Relaxed structures: Fm-3m HoAs(100) on Cmce Ba5Sb4(100)

5 cells of HoAs(100) on 1 of Ba5Sb4(100), with [031] along [010]; the film is strained by −0.1% and −0.5% in the plane and +0.3% along its normal. The learned potential PET-MAD placed the film on the substrate, for up to three pairs of terminations. DFT then relaxed up to 6 Å on each side of the interface, with the rest of the substrate held and the rest of the film rigid, and the same atoms of each slab alone.

The interface (20 As, 30 Ba, 20 Ho and 24 Sb atoms), relaxed in r2SCAN+rVV10:
94
Lattice="9.0642 0 0 0 9.1066 0 0 0 50.4" pbc="T T F"
Sb 9.062 -0.001 7.134
Sb 4.533 4.553 7.138
Ba 2.857 1.688 8.026
Ba 7.39 2.866 8.033
Ba 1.677 6.245 8.027
Ba 6.205 7.418 8.033
Sb 5.549 1.024 10.531
Sb 1.018 3.528 10.529
Sb 8.053 5.58 10.531
Sb 3.52 8.085 10.536
Ba 4.533 4.554 10.624
Ba 9.063 9.105 10.623
Ba 2.992 1.511 13.171
Ba 7.524 3.042 13.171
Ba 1.54 6.064 13.171
Ba 6.072 7.596 13.171
Sb 0 0 14.107
Sb 4.532 4.553 14.107
Sb 4.532 0 15.937
Sb 0 4.553 15.937
Ba 7.524 1.511 16.872
Ba 2.992 3.042 16.872
Ba 6.072 6.064 16.872
Ba 1.54 7.596 16.872
Ba 4.532 0 19.475
Sb 1.024 1.03 19.475
Sb 5.556 3.524 19.475
Ba 0 4.553 19.475
Sb 3.509 5.583 19.475
Sb 8.041 8.077 19.475
Ba 7.524 1.511 22.077
Ba 2.992 3.042 22.077
Ba 6.072 6.064 22.077
Ba 1.54 7.596 22.077
Sb 4.532 0 23.013
Sb 0 4.553 23.013
Sb 0 0 24.843
Sb 4.532 4.553 24.843
Ba 2.992 1.511 25.778
Ba 7.524 3.042 25.778
Ba 1.54 6.064 25.778
Ba 6.072 7.596 25.778
Ba 4.526 4.55 28.188
Ba 9.058 0.002 28.316
Sb 5.605 1.02 28.446
Sb 1.004 3.47 28.446
Sb 8.042 5.637 28.445
Sb 3.456 8.091 28.446
Ba 3.055 1.629 30.991
Ba 7.442 3.07 30.986
Ba 1.602 6.039 30.979
Ba 6.004 7.485 30.976
Sb 4.521 4.558 31.417
Sb 0.052 0.022 32.037
As 3.475 1.761 34.345
As 7.168 3.588 34.349
As 1.637 5.456 34.32
As 5.33 7.317 34.324
Ho 4.408 4.533 34.382
Ho 6.19 0.896 34.636
Ho 0.777 2.705 34.609
Ho 8.021 6.328 34.626
Ho 2.585 8.177 34.595
As 8.905 9.072 34.634
Ho 3.501 1.814 37.346
Ho 7.109 3.624 37.346
As 4.403 4.533 37.307
Ho 1.7 5.434 37.342
Ho 5.301 7.248 37.343
As 6.212 0.888 37.376
As 0.781 2.712 37.365
As 8.028 6.347 37.37
As 2.593 8.17 37.358
Ho 8.942 9.085 37.442
Ho 6.218 0.888 40.24
As 3.498 1.798 40.21
Ho 0.779 2.709 40.24
As 7.124 3.62 40.21
Ho 4.405 4.53 40.24
As 1.685 5.441 40.21
Ho 8.031 6.352 40.24
As 5.311 7.263 40.21
Ho 2.592 8.173 40.24
As 8.937 9.084 40.21
Ho 3.497 1.8 43.043
Ho 7.123 3.621 43.043
Ho 1.684 5.443 43.043
Ho 5.31 7.264 43.043
Ho 8.936 9.085 43.043
As 6.219 0.889 43.19
As 0.78 2.711 43.19
As 4.406 4.532 43.19
As 8.031 6.353 43.19
As 2.593 8.175 43.19

The strained slab of Fm-3m HoAs(100) alone (20 As and 20 Ho atoms), relaxed in r2SCAN+rVV10:
40
Lattice="9.0642 0 0 0 9.1066 0 0 0 22.4" pbc="T T F"
As 3.491 1.797 6.826
As 7.117 3.619 6.826
As 1.679 5.44 6.826
As 5.304 7.261 6.826
As 8.93 9.082 6.826
Ho 6.21 0.886 6.994
Ho 0.772 2.708 6.994
Ho 4.397 4.529 6.994
Ho 8.023 6.351 6.994
Ho 2.585 8.172 6.994
As 6.21 0.885 9.795
Ho 3.491 1.796 9.753
As 0.772 2.707 9.795
Ho 7.117 3.618 9.753
As 4.398 4.528 9.795
Ho 1.678 5.439 9.753
As 8.023 6.349 9.795
Ho 5.304 7.26 9.753
As 2.585 8.171 9.795
Ho 8.93 9.081 9.753
As 3.491 1.795 12.639
As 7.117 3.616 12.639
As 1.678 5.437 12.639
As 5.304 7.259 12.639
As 8.929 9.08 12.639
Ho 6.211 0.884 12.669
Ho 0.772 2.705 12.669
Ho 4.398 4.526 12.669
Ho 8.024 6.348 12.669
Ho 2.585 8.169 12.669
Ho 3.49 1.796 15.472
Ho 7.116 3.618 15.472
Ho 1.677 5.439 15.472
Ho 5.303 7.26 15.472
Ho 8.929 9.082 15.472
As 6.211 0.885 15.62
As 0.773 2.707 15.62
As 4.399 4.528 15.62
As 8.024 6.349 15.62
As 2.586 8.171 15.62
